Relaxed structures from a DFT study of H2O adsorbed on Sc/Si-terminated ScSi(010) (axes c < a < b)

They can include metastable forms and reference structures, such as a clean host or a free molecule. Learned potentials proposed many of the starting structures, and made any amorphous part.

A slab (H2OSc32Si32), relaxed in rev-vdW-DF2 with the first 32 atoms held:
67
Lattice="10.8048 0 0 -0.896 10.7675 0 0 0 25" pbc="T T F"
Sc 0.619 0.673 6
Sc 6.022 0.673 6
Sc 3.096 3.365 6
Sc 8.499 3.365 6
Sc 0.171 6.057 6
Sc 5.574 6.057 6
Sc 2.648 8.749 6
Sc 8.051 8.749 6
Si 3.321 0.673 6.562
Si 8.723 0.673 6.562
Si 0.395 3.365 6.562
Si 5.798 3.365 6.562
Si 2.873 6.057 6.562
Si 8.275 6.057 6.562
Si -0.053 8.749 6.562
Si 5.35 8.749 6.562
Si 4.559 2.019 8.182
Si 9.961 2.019 8.182
Si 1.634 4.711 8.182
Si 7.036 4.711 8.182
Si 4.111 7.403 8.182
Si 9.514 7.403 8.182
Si 1.186 10.095 8.182
Si 6.588 10.095 8.182
Sc 1.858 2.019 8.744
Sc 7.26 2.019 8.744
Sc 4.335 4.711 8.744
Sc 9.738 4.711 8.744
Sc 1.41 7.403 8.744
Sc 6.812 7.403 8.744
Sc 3.887 10.095 8.744
Sc 9.289 10.095 8.744
Sc 4.554 2.017 10.938
Sc 9.959 2.018 10.939
Sc 1.634 4.713 10.939
Sc 7.034 4.709 10.94
Sc 4.113 7.402 10.94
Sc 9.516 7.405 10.94
Sc 1.186 10.098 10.938
Sc 6.588 10.093 10.939
Si 1.854 2.022 11.496
Si 7.26 2.02 11.492
Si 4.333 4.708 11.494
Si 9.736 4.712 11.501
Si 1.409 7.403 11.493
Si 6.817 7.398 11.509
Si 3.886 10.095 11.49
Si 9.29 10.096 11.495
Si 0.618 0.676 13.158
Si 6.019 0.674 13.152
Si 3.093 3.365 13.158
Si 8.496 3.362 13.152
Si 0.173 6.059 13.153
Si 5.564 6.055 13.155
Si 2.647 8.75 13.153
Si 8.052 8.756 13.156
Sc 3.32 0.673 13.573
Sc 8.72 0.674 13.576
Sc 0.394 3.365 13.574
Sc 5.792 3.358 13.568
Sc 2.87 6.059 13.576
Sc 8.282 6.051 13.638
Sc -0.048 8.754 13.568
Sc 5.339 8.758 13.564
H 6.827 6.283 15.786
O 7.802 6.406 15.858
H 7.911 7.382 15.91

A slab (H2OSc32Si32), relaxed in rev-vdW-DF2 with the first 32 atoms held:
67
Lattice="10.8048 0 0 -0.896 10.7675 0 0 0 25" pbc="T T F"
Sc 0.619 0.673 6
Sc 6.022 0.673 6
Sc 3.096 3.365 6
Sc 8.499 3.365 6
Sc 0.171 6.057 6
Sc 5.574 6.057 6
Sc 2.648 8.749 6
Sc 8.051 8.749 6
Si 3.321 0.673 6.562
Si 8.723 0.673 6.562
Si 0.395 3.365 6.562
Si 5.798 3.365 6.562
Si 2.873 6.057 6.562
Si 8.275 6.057 6.562
Si -0.053 8.749 6.562
Si 5.35 8.749 6.562
Si 4.559 2.019 8.182
Si 9.961 2.019 8.182
Si 1.634 4.711 8.182
Si 7.036 4.711 8.182
Si 4.111 7.403 8.182
Si 9.514 7.403 8.182
Si 1.186 10.095 8.182
Si 6.588 10.095 8.182
Sc 1.858 2.019 8.744
Sc 7.26 2.019 8.744
Sc 4.335 4.711 8.744
Sc 9.738 4.711 8.744
Sc 1.41 7.403 8.744
Sc 6.812 7.403 8.744
Sc 3.887 10.095 8.744
Sc 9.289 10.095 8.744
Sc 4.558 2.021 10.939
Sc 9.96 2.018 10.945
Sc 1.639 4.716 10.938
Sc 7.038 4.708 10.941
Sc 4.113 7.405 10.939
Sc 9.515 7.402 10.938
Sc 1.183 10.097 10.941
Sc 6.584 10.09 10.937
Si 1.857 2.024 11.504
Si 7.258 2.017 11.492
Si 4.337 4.712 11.495
Si 9.742 4.711 11.504
Si 1.41 7.405 11.495
Si 6.813 7.399 11.494
Si 3.883 10.095 11.494
Si 9.287 10.093 11.492
Si 0.617 0.671 13.157
Si 6.017 0.671 13.155
Si 3.105 3.367 13.154
Si 8.496 3.364 13.155
Si 0.172 6.066 13.154
Si 5.574 6.056 13.156
Si 2.647 8.75 13.156
Si 8.049 8.744 13.155
Sc 3.321 0.671 13.573
Sc 8.71 0.66 13.558
Sc 0.41 3.381 13.63
Sc 5.801 3.363 13.576
Sc 2.876 6.061 13.572
Sc 8.272 6.058 13.573
Sc 5.348 8.747 13.573
Sc -0.055 8.752 13.576
H 0.22 2.06 15.935
O 0.053 3.025 15.85
H 9.883 3.133 15.913

A slab (H2OSc32Si32), relaxed in rev-vdW-DF2 with the first 32 atoms held:
67
Lattice="10.8048 0 0 -0.896 10.7675 0 0 0 25" pbc="T T F"
Sc 0.619 0.673 6
Sc 6.022 0.673 6
Sc 3.096 3.365 6
Sc 8.499 3.365 6
Sc 0.171 6.057 6
Sc 5.574 6.057 6
Sc 2.648 8.749 6
Sc 8.051 8.749 6
Si 3.321 0.673 6.562
Si 8.723 0.673 6.562
Si 0.395 3.365 6.562
Si 5.798 3.365 6.562
Si 2.873 6.057 6.562
Si 8.275 6.057 6.562
Si -0.053 8.749 6.562
Si 5.35 8.749 6.562
Si 4.559 2.019 8.182
Si 9.961 2.019 8.182
Si 1.634 4.711 8.182
Si 7.036 4.711 8.182
Si 4.111 7.403 8.182
Si 9.514 7.403 8.182
Si 1.186 10.095 8.182
Si 6.588 10.095 8.182
Sc 1.858 2.019 8.744
Sc 7.26 2.019 8.744
Sc 4.335 4.711 8.744
Sc 9.738 4.711 8.744
Sc 1.41 7.403 8.744
Sc 6.812 7.403 8.744
Sc 3.887 10.095 8.744
Sc 9.289 10.095 8.744
Sc 4.561 2.021 10.94
Sc 9.961 2.016 10.939
Sc 1.636 4.712 10.939
Sc 7.04 4.712 10.938
Sc 4.111 7.404 10.94
Sc 9.513 7.398 10.938
Sc 1.184 10.092 10.94
Sc 6.586 10.095 10.94
Si 1.859 2.018 11.501
Si 7.261 2.02 11.495
Si 4.335 4.71 11.493
Si 9.741 4.708 11.497
Si 1.408 7.401 11.494
Si 6.813 7.402 11.49
Si 3.882 10.099 11.509
Si 9.29 10.094 11.492
Si 0.617 0.67 13.152
Si 6.029 0.674 13.157
Si 3.099 3.367 13.152
Si 8.502 3.364 13.158
Si 0.173 6.053 13.158
Si 5.575 6.055 13.153
Si 2.648 8.74 13.156
Si 8.052 8.747 13.153
Sc 3.314 0.68 13.64
Sc 8.725 0.67 13.576
Sc 0.396 3.364 13.574
Sc 5.803 3.371 13.568
Sc 2.876 6.055 13.576
Sc 8.275 6.057 13.573
Sc -0.059 8.742 13.568
Sc 5.36 8.739 13.564
H 2.763 10.049 15.829
O 3.719 0.265 15.861
H 4.686 0.439 15.889

A slab (H2OSc32Si32), relaxed in rev-vdW-DF2 with the first 32 atoms held:
67
Lattice="10.8048 0 0 -0.896 10.7675 0 0 0 25" pbc="T T F"
Sc 0.619 0.673 6
Sc 6.022 0.673 6
Sc 3.096 3.365 6
Sc 8.499 3.365 6
Sc 0.171 6.057 6
Sc 5.574 6.057 6
Sc 2.648 8.749 6
Sc 8.051 8.749 6
Si 3.321 0.673 6.562
Si 8.723 0.673 6.562
Si 0.395 3.365 6.562
Si 5.798 3.365 6.562
Si 2.873 6.057 6.562
Si 8.275 6.057 6.562
Si -0.053 8.749 6.562
Si 5.35 8.749 6.562
Si 4.559 2.019 8.182
Si 9.961 2.019 8.182
Si 1.634 4.711 8.182
Si 7.036 4.711 8.182
Si 4.111 7.403 8.182
Si 9.514 7.403 8.182
Si 1.186 10.095 8.182
Si 6.588 10.095 8.182
Sc 1.858 2.019 8.744
Sc 7.26 2.019 8.744
Sc 4.335 4.711 8.744
Sc 9.738 4.711 8.744
Sc 1.41 7.403 8.744
Sc 6.812 7.403 8.744
Sc 3.887 10.095 8.744
Sc 9.289 10.095 8.744
Sc 4.56 2.018 10.938
Sc 9.963 2.021 10.945
Sc 1.638 4.716 10.937
Sc 7.039 4.709 10.941
Sc 4.108 7.401 10.939
Sc 9.512 7.404 10.939
Sc 1.183 10.098 10.941
Sc 6.583 10.089 10.938
Si 1.859 2.021 11.492
Si 7.261 2.014 11.504
Si 4.339 4.711 11.494
Si 9.739 4.714 11.491
Si 1.409 7.407 11.494
Si 6.812 7.401 11.495
Si 3.885 10.095 11.495
Si 9.284 10.096 11.504
Si 0.621 0.676 13.157
Si 6.012 0.672 13.154
Si 3.1 3.368 13.155
Si 8.499 3.369 13.155
Si 0.172 6.062 13.155
Si 5.575 6.056 13.156
Si 8.049 8.741 13.155
Si 2.647 8.751 13.156
Sc 3.317 0.676 13.576
Sc 8.707 0.657 13.63
Sc 0.407 3.379 13.558
Sc 5.796 3.368 13.573
Sc 2.874 6.059 13.573
Sc 8.277 6.055 13.577
Sc -0.051 8.748 13.573
Sc 5.345 8.745 13.572
O 9.006 1.073 15.849
H 8.824 2.04 15.877
H 9.978 0.983 15.964
